Relaxed structures from a DFT study of interstitial H near the interface of SiO2 on Si(110)

They can include metastable forms and reference structures, such as a clean host or a free molecule. Learned potentials proposed many of the starting structures, and made any amorphous part.

A periodic cell (H7O73Si152, charge -1), relaxed in r2SCAN:
232
Lattice="10.8886 0 0 0 11.5491 0 -0.1241 0.8352 31.0585" pbc="T T T"
Si 1.495 4.057 0.534
Si 1.455 0.261 0.628
Si 7.894 2.123 0.629
Si 2.846 5.992 0.684
Si 7.923 6.031 0.678
Si 1.408 7.839 0.714
Si 2.684 9.815 0.721
Si 6.613 0.162 0.805
Si 2.863 2.143 0.764
Si 8.043 9.86 0.844
Si 6.627 4.085 0.852
Si 6.649 7.985 0.88
Si 9.468 2.153 2.428
Si 0.005 4.061 2.436
Si 10.865 0.248 2.502
Si 9.487 5.981 2.466
Si 10.848 7.897 2.574
Si 9.516 9.856 2.638
Si 5.326 0.191 2.743
Si 4.032 5.985 2.702
Si 3.961 9.832 2.699
Si 4.013 2.143 2.78
Si 5.356 4.057 2.784
Si 5.342 7.938 2.789
Si 8.157 2.151 4.45
Si 1.271 0.239 4.505
Si 1.27 4.078 4.469
Si 8.154 5.994 4.469
Si 1.28 7.916 4.535
Si 6.796 0.229 4.562
Si 2.614 2.155 4.622
Si 6.808 4.075 4.592
Si 2.627 5.993 4.569
Si 6.805 7.928 4.6
Si 2.607 9.851 4.588
Si 8.151 9.853 4.565
Si 9.487 2.173 6.411
Si 10.841 4.093 6.423
Si 9.485 6.021 6.421
Si 10.841 0.245 6.458
Si 5.417 0.252 6.476
Si 4.052 2.185 6.487
Si 5.423 4.101 6.493
Si 4.053 6.027 6.456
Si 5.416 7.946 6.5
Si 10.842 7.935 6.476
Si 4.048 9.882 6.467
Si 9.497 9.873 6.49
Si 1.342 4.122 8.337
Si 1.348 0.27 8.364
Si 6.779 0.271 8.39
Si 2.698 2.193 8.402
Si 8.133 2.189 8.35
Si 6.783 4.12 8.398
Si 2.703 6.038 8.383
Si 8.131 6.042 8.357
Si 1.352 7.971 8.38
Si 6.779 7.974 8.414
Si 2.707 9.892 8.404
Si 8.133 9.892 8.406
Si -0.005 0.281 10.295
Si 5.431 0.282 10.318
Si 4.071 2.21 10.312
Si 9.522 2.207 10.257
Si -0.016 4.134 10.267
Si 5.43 4.129 10.319
Si 4.077 6.061 10.298
Si 9.521 6.068 10.264
Si 0 7.983 10.311
Si 5.434 7.982 10.345
Si 4.077 9.908 10.325
Si 9.531 9.908 10.296
Si 2.705 2.222 12.225
Si 8.168 2.217 12.188
Si 1.355 4.158 12.186
Si 6.814 4.152 12.218
Si 2.721 6.074 12.218
Si 8.169 6.077 12.194
Si 1.362 8.002 12.238
Si 8.183 9.917 12.223
Si 1.359 11.843 12.222
Si 6.816 11.838 12.218
Si 6.812 8.011 12.258
Si 2.722 9.92 12.26
Si 4.107 2.222 14.112
Si 9.555 2.228 14.089
Si 0.007 4.159 14.112
Si 5.447 4.152 14.136
Si 4.12 6.108 14.115
Si 9.535 6.097 14.104
Si 5.455 11.859 14.141
Si 0.01 8.012 14.178
Si 5.45 8.033 14.197
Si 4.074 9.945 14.21
Si 9.533 9.93 14.157
Si 0.013 11.851 14.158
Si 1.499 4.148 15.939
Si 8.245 2.238 16.026
Si 6.827 4.139 16.036
Si 2.756 6.107 16.017
Si 8.114 6.096 15.979
Si 8.116 9.947 16.044
Si 2.811 2.204 16.058
Si 1.344 8.012 16.138
Si 1.362 11.889 16.098
Si 6.813 11.893 16.058
Si 6.744 8.032 16.178
Si 2.713 9.94 16.169
Si 0.209 4.227 17.834
Si 9.54 5.976 17.797
Si 9.668 2.37 17.923
Si 9.456 9.996 17.941
Si 4.159 2.222 18.003
Si 5.498 4.146 17.984
Si 4.069 6.015 17.951
Si 10.725 8 17.986
Si 5.485 11.826 18.006
Si -0.016 11.86 18.031
Si 5.324 7.969 18.14
Si 4.018 10.002 18.162
O 8.651 5.558 19.143
H 3.261 2.247 19.2
O 8.652 2.803 19.167
O 1.027 4.371 19.287
O 3.155 5.953 19.33
O 8.569 10.103 19.348
O 6.411 4.177 19.376
O 0.878 11.645 19.414
O 6.45 11.726 19.354
O 6.137 7.68 19.584
O 3.141 10.292 19.562
Si 7.992 4.185 19.699
Si 1.939 5.355 20.192
Si 7.464 10.85 20.244
Si 0.307 7.937 20.268
Si 1.773 10.677 20.349
O 1.087 6.596 20.787
O 1.046 9.297 20.789
H 9.874 7.925 20.933
Si 6.146 8.19 21.102
O 6.709 9.707 21.121
O 8.266 4.184 21.278
O 8.128 11.874 21.316
O 2.51 4.518 21.452
O 4.659 8.227 21.773
O 1.944 11.461 21.759
O 6.995 7.211 22.113
O 3.115 2.102 22.395
O 4.967 3.982 22.365
Si 3.367 3.698 22.511
Si 8.727 4.606 22.736
Si 7.724 0.83 22.789
O 6.634 2.013 22.783
O 9.195 6.162 22.877
Si 2.097 0.981 22.951
O 9.972 3.715 23.231
Si 8.098 7.273 23.309
Si 6.094 3.405 23.386
Si 4.468 8.329 23.371
O 0.726 1.692 23.457
O 8.435 8.865 23.48
O 9.053 1.262 23.58
O 7.379 4.364 23.634
O 7.034 11.177 23.598
O 3.223 9.268 23.749
H 0.391 9.636 23.859
Si 10.219 2.297 23.967
O 2.943 4.067 24.046
O 4.157 6.849 23.981
O 5.827 8.928 24.042
Si 7.232 9.715 24.198
O 2.676 11.748 24.257
O 0.797 9.874 24.697
Si 2.379 10.227 24.741
O 5.337 3.229 24.823
O 7.795 6.869 24.888
Si 3.893 3.773 25.334
Si 3.632 6.664 25.504
O 10.113 2.557 25.574
O 2.023 6.902 25.583
O 7.587 9.912 25.772
O 10.283 7.124 25.901
O 4.032 5.208 26.087
Si 8.802 6.476 26.094
O 9.014 4.885 26.181
O 3.218 2.661 26.28
O 2.817 9.989 26.289
H 6.704 0.708 26.36
O 4.357 7.828 26.35
Si 0.822 6.956 26.647
Si 9.43 3.424 26.756
Si 6.735 10.862 26.784
O 5.261 10.275 26.925
Si 4.038 9.25 27.053
O 8.096 2.76 27.401
O 8.234 7.129 27.507
O 1.34 1.249 27.565
O 0.88 5.665 27.588
Si 2.627 2.228 27.71
O 1.01 8.201 27.665
O 10.443 3.542 28.013
H 9.118 8.546 28.067
O 7.433 10.725 28.25
O 9.825 11.915 28.312
O 9.656 9.309 28.429
O 2.148 3.562 28.493
O 3.731 1.427 28.579
Si 0.78 4.417 28.599
O 7.357 4.95 28.596
O 3.83 8.873 28.612
Si 0.507 12.074 28.739
O 5.876 2.843 28.825
Si 7.402 3.345 28.756
Si 7.384 6.532 28.801
O 5.882 7.133 28.811
Si 0.442 9.067 28.86
O 1.041 10.541 28.853
Si 8.862 10.783 28.92
Si 4.73 7.963 29.629
Si 4.779 2.01 29.676
O 8.256 2.919 30.067
O 0.548 4.868 30.123
O 8.257 6.958 30.097
O 0.604 1.238 30.17
O 0.433 8.443 30.314
O 3.729 6.962 30.405
O 5.54 0.838 30.483
O 8.868 10.725 30.497
O 5.508 8.954 30.625
H 3.479 10.651 30.613
O 3.961 2.957 30.687
H 5.58 4.984 30.743

A periodic cell (H7O73Si152, charge +1), relaxed in HSE06:
232
Lattice="10.8886 0 0 0 11.5491 0 -0.1241 0.8352 31.0585" pbc="T T T"
Si 1.523 4.096 0.533
Si 1.493 0.305 0.643
Si 7.936 2.182 0.646
Si 2.878 6.039 0.685
Si 7.957 6.09 0.682
Si 1.443 7.888 0.714
Si 2.724 9.864 0.737
Si 6.646 0.224 0.826
Si 2.898 2.194 0.776
Si 8.065 9.915 0.837
Si 6.669 4.142 0.871
Si 6.673 8.035 0.885
Si 9.508 2.207 2.448
Si 0.036 4.118 2.438
Si 0.011 0.303 2.515
Si 9.522 6.036 2.475
Si -0.009 7.954 2.575
Si 9.55 9.91 2.635
Si 4.066 6.039 2.711
Si 3.997 9.886 2.716
Si 5.357 0.247 2.758
Si 4.051 2.2 2.793
Si 5.392 4.118 2.797
Si 5.372 7.991 2.796
Si 1.295 0.283 4.522
Si 8.185 2.197 4.459
Si 1.291 4.124 4.479
Si 8.185 6.039 4.472
Si 1.303 7.965 4.546
Si 6.82 0.271 4.578
Si 2.64 2.204 4.625
Si 6.833 4.118 4.606
Si 2.652 6.042 4.568
Si 6.83 7.969 4.609
Si 2.636 9.901 4.596
Si 8.18 9.899 4.564
Si 9.5 2.196 6.424
Si 10.851 4.123 6.427
Si 9.499 6.048 6.435
Si 5.426 0.276 6.48
Si 10.853 0.275 6.463
Si 4.06 2.202 6.497
Si 5.432 4.121 6.495
Si 4.061 6.042 6.464
Si 5.425 7.969 6.498
Si 10.854 7.968 6.479
Si 4.059 9.898 6.479
Si 9.508 9.896 6.495
Si 1.346 0.272 8.379
Si 6.776 0.273 8.403
Si 2.702 2.199 8.407
Si 8.135 2.198 8.355
Si 1.34 4.122 8.353
Si 6.779 4.122 8.412
Si 2.705 6.045 8.387
Si 8.132 6.05 8.361
Si 1.349 7.97 8.39
Si 6.772 7.971 8.424
Si 2.707 9.896 8.408
Si 8.131 9.896 8.402
Si 4.057 2.197 10.327
Si 9.506 2.195 10.273
Si -0.028 4.126 10.274
Si 5.417 4.123 10.327
Si 4.061 6.048 10.313
Si 9.505 6.053 10.275
Si -0.015 7.972 10.314
Si 4.06 9.896 10.341
Si 9.511 9.893 10.307
Si -0.023 11.819 10.299
Si 5.416 11.821 10.323
Si 5.419 7.973 10.35
Si 2.678 2.196 12.228
Si 8.143 2.193 12.195
Si 1.331 4.13 12.2
Si 6.791 4.125 12.232
Si 2.697 6.051 12.225
Si 8.147 6.053 12.198
Si 8.159 9.894 12.23
Si 1.332 11.813 12.231
Si 6.792 11.809 12.229
Si 1.338 7.976 12.251
Si 6.789 7.982 12.272
Si 2.699 9.898 12.268
Si 4.073 2.18 14.115
Si 9.523 2.189 14.095
Si -0.026 4.122 14.12
Si 5.411 4.112 14.139
Si 4.086 6.068 14.126
Si 9.505 6.06 14.112
Si 5.421 11.82 14.142
Si -0.018 7.975 14.183
Si 5.418 7.993 14.203
Si 4.041 9.902 14.217
Si 9.501 9.888 14.163
Si -0.022 11.813 14.158
Si 1.468 4.104 15.944
Si 8.209 2.197 16.024
Si 6.791 4.093 16.035
Si 2.721 6.065 16.023
Si 8.073 6.054 15.971
Si 8.076 9.903 16.042
Si 2.776 2.161 16.055
Si 1.306 7.966 16.145
Si 1.33 11.847 16.094
Si 6.782 11.85 16.055
Si 6.704 7.987 16.186
Si 2.672 9.897 16.167
Si 0.177 4.195 17.838
Si 9.506 5.94 17.785
Si 9.638 2.335 17.919
Si 9.421 9.965 17.939
Si 4.129 2.178 17.995
Si 5.467 4.102 17.986
Si 4.04 5.972 17.959
Si 10.681 7.964 17.987
Si -0.048 11.826 18.022
Si 5.455 11.787 18
Si 5.282 7.934 18.157
Si 3.981 9.97 18.162
O 8.621 2.77 19.148
O 8.597 5.518 19.102
H 3.224 2.198 19.182
O 0.993 4.341 19.28
O 3.117 5.904 19.317
O 8.545 10.096 19.337
O 6.423 11.69 19.333
O 6.383 4.123 19.364
O 0.849 11.613 19.39
O 3.108 10.278 19.544
O 6.095 7.67 19.591
Si 7.964 4.149 19.689
Si 1.906 5.32 20.194
Si 7.442 10.839 20.242
Si 0.283 7.913 20.27
Si 1.744 10.66 20.343
O 1.06 6.571 20.766
O 1.026 9.274 20.76
H 9.85 7.905 20.926
Si 6.124 8.182 21.113
O 6.695 9.693 21.107
O 8.273 4.171 21.253
O 8.1 11.876 21.296
O 2.476 4.493 21.452
O 1.903 11.454 21.74
O 4.643 8.233 21.781
O 6.978 7.211 22.117
O 4.935 3.959 22.346
O 3.076 2.087 22.381
Si 3.34 3.677 22.51
Si 8.706 4.608 22.717
Si 7.706 0.831 22.775
O 6.623 2.016 22.765
Si 2.057 0.971 22.938
O 9.173 6.161 22.853
O 9.939 3.715 23.228
Si 8.088 7.273 23.308
O 0.691 1.687 23.442
Si 6.074 3.404 23.362
Si 4.46 8.34 23.38
O 8.423 8.864 23.467
O 9.03 1.261 23.572
O 7.346 4.381 23.591
O 7.017 11.175 23.572
O 3.219 9.279 23.755
H 0.361 9.626 23.939
Si 10.192 2.298 23.96
O 2.936 4.053 24.045
O 4.151 6.867 23.992
O 5.825 8.93 24.042
Si 7.228 9.721 24.183
O 2.633 11.743 24.243
O 5.337 3.234 24.807
O 0.804 9.845 24.759
Si 2.376 10.227 24.754
O 7.818 6.875 24.893
Si 3.901 3.781 25.323
Si 3.643 6.675 25.516
O 10.095 2.566 25.568
O 2.037 6.912 25.612
O 7.597 9.939 25.749
O 10.301 7.138 25.919
O 4.044 5.214 26.075
Si 8.821 6.496 26.1
O 9.023 4.906 26.2
H 6.696 0.734 26.334
O 3.245 2.678 26.291
O 2.856 10.01 26.292
O 4.37 7.83 26.372
Si 0.837 6.987 26.666
Si 9.45 3.446 26.757
Si 6.752 10.889 26.76
O 5.296 10.278 26.944
Si 4.069 9.263 27.053
O 8.128 2.792 27.437
O 8.261 7.162 27.515
O 1.386 1.277 27.603
O 0.894 5.722 27.639
Si 2.663 2.268 27.724
O 1.019 8.241 27.677
O 10.481 3.571 28.001
H 9.155 8.598 28.065
O 7.475 10.778 28.219
O 9.869 11.956 28.34
O 2.177 3.602 28.502
O 9.681 9.35 28.457
O 3.771 1.489 28.608
Si 0.805 4.447 28.602
O 7.405 4.994 28.641
O 3.863 8.899 28.621
Si 7.445 3.392 28.78
Si 7.423 6.575 28.81
O 5.921 7.167 28.843
Si 0.547 12.107 28.764
O 5.918 2.905 28.872
Si 0.467 9.107 28.87
O 1.073 10.575 28.894
Si 8.886 10.829 28.911
Si 4.763 8.001 29.633
Si 4.813 2.074 29.696
O 8.293 2.97 30.102
O 0.577 4.877 30.141
O 8.286 7.007 30.116
O 0.642 1.267 30.201
O 0.468 8.493 30.333
O 3.767 7.007 30.429
O 5.567 0.911 30.524
O 8.858 10.777 30.491
O 5.531 8.991 30.644
H 3.525 10.699 30.638
O 3.993 3.016 30.714
H 5.613 5.036 30.773

A periodic cell (H7O73Si152, net moment 1 μB), relaxed in HSE06:
232
Lattice="10.8886 0 0 0 11.5491 0 -0.1241 0.8352 31.0585" pbc="T T T"
Si 1.526 4.094 0.55
Si 1.515 0.316 0.654
Si 7.928 2.164 0.654
Si 2.867 6.047 0.694
Si 7.957 6.085 0.656
Si 1.44 7.9 0.695
Si 2.73 9.866 0.741
Si 2.914 2.203 0.795
Si 8.053 9.927 0.829
Si 6.623 0.217 0.858
Si 6.674 4.135 0.873
Si 6.677 8.032 0.877
Si 0.029 4.116 2.445
Si 0.012 0.297 2.515
Si 9.505 2.2 2.454
Si 9.519 6.04 2.463
Si -0.008 7.958 2.567
Si 9.541 9.908 2.631
Si 4.069 6.039 2.714
Si 3.997 9.883 2.723
Si 5.346 0.251 2.788
Si 4.06 2.211 2.812
Si 5.404 4.123 2.805
Si 5.378 7.991 2.795
Si 1.294 0.281 4.521
Si 8.186 2.195 4.464
Si 1.286 4.126 4.483
Si 8.191 6.041 4.468
Si 1.297 7.963 4.543
Si 6.822 0.27 4.591
Si 2.634 2.207 4.63
Si 6.84 4.122 4.615
Si 2.651 6.042 4.568
Si 6.831 7.968 4.61
Si 2.634 9.896 4.599
Si 8.182 9.898 4.566
Si 9.501 2.194 6.427
Si 10.849 4.124 6.431
Si 9.498 6.049 6.435
Si 5.424 0.275 6.487
Si 10.854 0.273 6.464
Si 4.058 2.202 6.499
Si 5.432 4.122 6.498
Si 4.059 6.041 6.465
Si 5.425 7.967 6.498
Si 10.855 7.967 6.48
Si 4.058 9.896 6.481
Si 9.508 9.895 6.497
Si 1.346 0.271 8.38
Si 6.774 0.271 8.407
Si 2.701 2.199 8.41
Si 8.134 2.196 8.355
Si 1.338 4.122 8.355
Si 6.777 4.121 8.414
Si 2.705 6.044 8.388
Si 8.131 6.049 8.361
Si 1.348 7.968 8.391
Si 6.77 7.97 8.424
Si 2.707 9.894 8.41
Si 8.131 9.894 8.403
Si 4.056 2.196 10.328
Si 9.505 2.193 10.272
Si -0.029 4.124 10.275
Si 5.416 4.121 10.329
Si 4.06 6.047 10.314
Si 9.503 6.051 10.275
Si -0.017 7.97 10.314
Si 4.058 9.893 10.342
Si 9.509 9.891 10.309
Si -0.024 11.817 10.299
Si 5.415 11.819 10.325
Si 5.419 7.971 10.35
Si 2.677 2.194 12.229
Si 8.141 2.191 12.193
Si 1.33 4.128 12.201
Si 6.789 4.122 12.235
Si 2.696 6.049 12.226
Si 8.146 6.051 12.199
Si 8.158 9.891 12.232
Si 1.33 11.81 12.23
Si 6.79 11.806 12.23
Si 1.336 7.973 12.252
Si 6.787 7.979 12.272
Si 2.698 9.895 12.267
Si 4.07 2.178 14.116
Si 9.523 2.187 14.089
Si -0.027 4.12 14.12
Si 5.409 4.109 14.142
Si 4.083 6.065 14.128
Si 9.502 6.056 14.113
Si 5.418 11.816 14.14
Si -0.02 7.971 14.185
Si 5.417 7.99 14.202
Si 4.038 9.898 14.216
Si 9.499 9.885 14.166
Si -0.023 11.81 14.156
Si 1.463 4.1 15.945
Si 8.211 2.194 16.016
Si 6.789 4.088 16.038
Si 8.071 6.048 15.973
Si 2.715 6.062 16.023
Si 8.076 9.9 16.045
Si 6.785 11.849 16.047
Si 2.773 2.158 16.054
Si 1.327 11.842 16.091
Si 1.298 7.962 16.15
Si 6.703 7.983 16.184
Si 2.668 9.892 16.164
Si 0.176 4.189 17.843
Si 9.5 5.931 17.79
Si 9.638 2.326 17.912
Si 9.415 9.963 17.948
Si 4.126 2.174 17.992
Si 5.463 4.099 17.99
Si 4.035 5.97 17.957
Si 10.672 7.958 17.994
Si -0.046 11.819 18.022
Si 5.457 11.787 17.989
Si 5.279 7.931 18.15
Si 3.986 9.97 18.15
O 8.603 2.755 19.123
O 8.59 5.502 19.103
H 3.224 2.188 19.181
O 0.996 4.334 19.28
O 3.107 5.906 19.31
O 8.54 10.103 19.343
O 6.422 11.692 19.319
O 6.377 4.116 19.368
O 0.86 11.61 19.379
O 3.126 10.293 19.532
O 6.089 7.664 19.578
Si 7.96 4.131 19.691
Si 1.904 5.317 20.199
Si 7.428 10.841 20.247
Si 0.284 7.916 20.276
Si 1.761 10.663 20.338
O 1.059 9.266 20.725
O 1.049 6.564 20.762
H 9.856 7.932 20.937
Si 6.119 8.169 21.107
O 6.665 9.69 21.085
O 8.289 4.125 21.246
O 8.069 11.883 21.299
O 2.482 4.5 21.453
O 1.931 11.459 21.722
O 4.641 8.191 21.779
O 6.998 7.197 22.077
O 3.062 2.091 22.366
O 4.931 3.953 22.35
Si 3.336 3.674 22.518
Si 8.718 4.589 22.71
Si 7.686 0.818 22.793
O 6.586 1.991 22.797
O 9.185 6.145 22.795
Si 2.054 0.966 22.935
O 9.951 3.706 23.231
Si 8.107 7.258 23.275
O 0.681 1.672 23.423
Si 6.067 3.4 23.375
Si 4.462 8.318 23.382
O 8.429 8.849 23.444
O 9.01 1.275 23.564
O 7.352 4.365 23.57
O 7.019 11.141 23.571
O 3.249 9.294 23.743
Si 10.192 2.285 23.966
O 2.925 4.043 24.049
O 4.1 6.86 24.002
O 5.843 8.882 24.018
Si 7.237 9.688 24.192
O 2.655 11.764 24.239
H 0.444 9.106 24.55
O 0.817 9.986 24.57
Si 2.401 10.244 24.736
O 5.332 3.272 24.822
O 7.842 6.838 24.838
Si 3.884 3.793 25.338
Si 3.602 6.696 25.537
O 10.111 2.545 25.571
O 2.001 6.964 25.651
O 7.583 9.89 25.754
H 9.936 11.267 25.834
O 10.29 7.149 25.941
O 9.063 4.882 26.14
O 3.989 5.227 26.089
Si 8.809 6.475 26.089
O 3.251 2.679 26.304
O 2.879 10.009 26.271
H 6.699 12.242 26.261
O 4.374 7.836 26.367
Si 0.809 7.037 26.738
Si 9.465 3.443 26.752
Si 6.783 10.876 26.775
O 5.314 10.275 26.972
Si 4.082 9.269 27.061
O 8.141 2.802 27.439
O 8.125 7.034 27.438
O 1.381 1.3 27.614
Si 2.656 2.278 27.738
O 0.896 5.765 27.698
O 1.015 8.306 27.701
O 10.493 3.593 27.995
O 7.502 10.87 28.22
O 9.876 12.033 28.416
O 2.188 3.628 28.501
O 9.7 9.429 28.529
O 3.759 1.495 28.628
Si 0.809 4.461 28.617
O 3.866 8.889 28.623
O 7.379 4.954 28.733
Si 7.46 3.359 28.801
Si 7.411 6.55 28.798
Si 0.557 12.117 28.791
O 5.941 2.843 28.888
O 5.902 7.133 28.879
Si 0.371 9.18 28.876
O 1.127 10.61 28.949
Si 8.936 10.803 28.908
Si 4.755 7.989 29.64
Si 4.808 2.061 29.715
O 8.306 2.925 30.124
O 8.282 6.984 30.106
O 0.7 1.323 30.216
O 0.575 4.852 30.168
O 0.491 8.508 30.336
O 3.751 7.002 30.442
O 8.815 10.867 30.509
O 5.522 0.897 30.577
O 3.999 3.03 30.723
O 5.509 8.983 30.661
H 3.547 10.703 30.658
H 5.586 5.026 30.805

A periodic cell (H7O73Si152, charge -1), relaxed in HSE06:
232
Lattice="10.8886 0 0 0 11.5491 0 -0.1241 0.8352 31.0585" pbc="T T T"
Si 7.926 2.199 0.64
Si 1.486 4.064 0.576
Si 1.523 0.301 0.659
Si 2.803 6.018 0.71
Si 8.019 6 0.687
Si 1.418 7.897 0.683
Si 2.736 9.848 0.738
Si 8.03 9.897 0.746
Si 6.651 0.229 0.81
Si 2.901 2.197 0.822
Si 6.702 7.955 0.768
Si 6.646 4.132 0.929
Si 10.875 0.275 2.499
Si 9.488 2.187 2.454
Si 0.004 4.097 2.47
Si 9.511 6.028 2.523
Si 10.86 7.954 2.56
Si 9.498 9.888 2.592
Si 4.066 6.041 2.702
Si 5.434 7.963 2.74
Si 4.031 9.851 2.701
Si 5.362 0.235 2.751
Si 4.057 2.183 2.829
Si 5.37 4.107 2.836
Si 1.284 0.251 4.503
Si 8.173 2.18 4.461
Si 1.292 4.111 4.481
Si 8.183 6.028 4.503
Si 1.293 7.96 4.528
Si 8.172 9.883 4.55
Si 6.812 0.253 4.577
Si 2.621 2.178 4.632
Si 6.829 4.108 4.626
Si 2.647 6.039 4.555
Si 6.822 7.953 4.603
Si 2.649 9.879 4.576
Si 9.499 2.18 6.416
Si 10.85 4.11 6.427
Si 9.499 6.035 6.45
Si 5.418 0.26 6.475
Si 10.851 0.254 6.452
Si 4.049 2.183 6.498
Si 5.42 4.107 6.501
Si 4.05 6.031 6.456
Si 5.417 7.956 6.489
Si 10.853 7.958 6.469
Si 4.051 9.884 6.473
Si 9.499 9.881 6.482
Si 8.133 2.184 8.345
Si 1.339 0.258 8.372
Si 6.77 0.26 8.394
Si 2.696 2.184 8.408
Si 1.335 4.109 8.352
Si 6.772 4.108 8.413
Si 2.7 6.033 8.38
Si 8.127 6.037 8.367
Si 1.342 7.958 8.383
Si 6.764 7.958 8.415
Si 2.702 9.883 8.402
Si 8.126 9.882 8.39
Si 4.052 2.184 10.324
Si 9.5 2.183 10.263
Si -0.033 4.114 10.27
Si 5.413 4.11 10.328
Si 4.056 6.036 10.305
Si 9.498 6.041 10.276
Si -0.021 7.96 10.306
Si 5.416 7.961 10.343
Si 4.055 9.883 10.333
Si 9.504 9.88 10.297
Si -0.029 11.806 10.291
Si 5.413 11.808 10.314
Si 2.673 2.184 12.224
Si 8.138 2.182 12.184
Si 1.326 4.119 12.194
Si 6.785 4.113 12.232
Si 2.694 6.04 12.217
Si 8.143 6.042 12.198
Si 1.332 7.964 12.243
Si 8.155 9.882 12.221
Si 1.325 11.8 12.222
Si 6.787 11.797 12.219
Si 6.782 7.971 12.266
Si 2.695 9.886 12.26
Si 4.067 2.169 14.11
Si 9.52 2.178 14.078
Si -0.03 4.112 14.113
Si 5.406 4.101 14.139
Si 9.499 6.049 14.11
Si 4.08 6.057 14.118
Si -0.025 11.802 14.149
Si 5.415 11.808 14.129
Si -0.02 7.964 14.177
Si 5.414 7.983 14.197
Si 4.034 9.89 14.209
Si 9.497 9.876 14.154
Si 1.462 4.093 15.935
Si 8.207 2.187 16.003
Si 6.786 4.082 16.036
Si 8.066 6.044 15.966
Si 2.716 6.054 16.012
Si 8.074 9.892 16.032
Si 6.781 11.841 16.034
Si 2.773 2.151 16.05
Si 1.299 7.955 16.141
Si 1.325 11.836 16.085
Si 6.697 7.978 16.182
Si 2.668 9.886 16.162
Si 0.172 4.183 17.829
Si 9.498 5.926 17.779
Si 9.634 2.319 17.896
Si 4.032 5.966 17.949
Si 9.416 9.951 17.93
Si 4.128 2.17 17.988
Si 5.466 4.096 17.992
Si 10.675 7.949 17.983
Si -0.05 11.811 18.014
Si 5.459 11.783 17.978
Si 5.273 7.928 18.153
Si 3.982 9.971 18.152
O 8.592 2.75 19.098
O 8.588 5.499 19.09
H 3.227 2.179 19.177
O 0.989 4.328 19.266
O 3.094 5.906 19.292
O 8.536 10.08 19.32
O 6.436 11.692 19.296
O 6.38 4.117 19.369
O 0.852 11.606 19.373
O 3.124 10.309 19.53
O 6.072 7.654 19.581
Si 7.966 4.126 19.687
Si 1.897 5.311 20.187
Si 7.435 10.833 20.227
Si 0.282 7.913 20.269
Si 1.755 10.667 20.34
O 1.041 6.557 20.749
O 1.062 9.26 20.709
H 9.851 7.935 20.921
Si 6.109 8.172 21.111
O 6.657 9.691 21.057
O 8.33 4.11 21.23
O 8.097 11.873 21.264
O 2.48 4.489 21.43
O 1.906 11.462 21.723
O 4.631 8.211 21.778
O 6.994 7.204 22.071
O 4.933 3.935 22.3
O 3.05 2.086 22.352
Si 3.34 3.667 22.497
O 6.622 2.002 22.732
Si 8.729 4.592 22.702
Si 7.703 0.813 22.758
O 9.189 6.15 22.751
Si 2.049 0.965 22.945
O 9.942 3.695 23.244
Si 6.076 3.394 23.328
Si 8.116 7.262 23.266
O 0.686 1.676 23.449
Si 4.448 8.329 23.387
O 8.416 8.861 23.42
O 9.027 1.246 23.539
O 7.341 4.381 23.527
O 7.003 11.144 23.512
O 3.215 9.283 23.745
Si 10.181 2.273 23.987
O 2.946 4.056 24.022
O 4.109 6.859 23.984
O 5.829 8.91 24.011
Si 7.23 9.707 24.174
O 2.679 11.758 24.229
O 0.814 10.051 24.65
O 5.341 3.238 24.766
O 7.872 6.831 24.814
H 0.372 9.221 24.832
Si 2.411 10.25 24.767
Si 3.913 3.79 25.307
Si 3.643 6.684 25.533
O 10.059 2.502 25.585
O 2.046 6.928 25.677
O 7.593 9.957 25.72
O 10.341 7.15 25.878
O 9.133 4.887 26.074
O 4.054 5.214 26.056
Si 8.845 6.482 26.081
H 6.575 12.247 26.205
O 3.259 2.686 26.261
O 4.426 7.834 26.332
O 2.939 10.009 26.278
Si 0.825 7.037 26.732
Si 9.451 3.46 26.757
Si 6.773 10.909 26.764
Si 4.115 9.231 27.085
O 5.36 10.223 27.054
O 8.203 7.082 27.393
O 8.115 2.894 27.468
O 1.444 1.313 27.609
Si 2.695 2.319 27.719
O 0.867 5.802 27.739
O 1.035 8.334 27.658
O 10.524 3.582 27.965
O 7.558 11.009 28.161
O 9.937 12.068 28.385
O 2.209 3.672 28.461
O 9.75 9.489 28.467
O 3.831 1.578 28.593
Si 0.808 4.467 28.615
O 3.837 8.801 28.615
O 7.462 5.148 28.656
Si 7.465 3.589 28.805
Si 0.403 9.206 28.843
Si 0.609 12.133 28.777
O 5.943 3.039 28.946
Si 7.48 6.857 28.877
O 1.181 10.625 28.935
Si 8.973 10.848 28.864
O 5.772 6.888 28.953
H 7.495 8.357 29.178
Si 4.69 7.845 29.632
Si 4.842 2.168 29.705
O 8.306 3.068 30.126
O 0.747 1.329 30.209
O 0.58 4.801 30.179
O 8.506 6.646 30.257
O 0.501 8.531 30.306
O 3.597 6.922 30.411
O 5.548 0.97 30.531
O 8.847 10.904 30.47
H 3.547 10.7 30.65
O 3.968 3.052 30.741
O 5.369 8.847 30.715
H 5.58 5.044 30.847
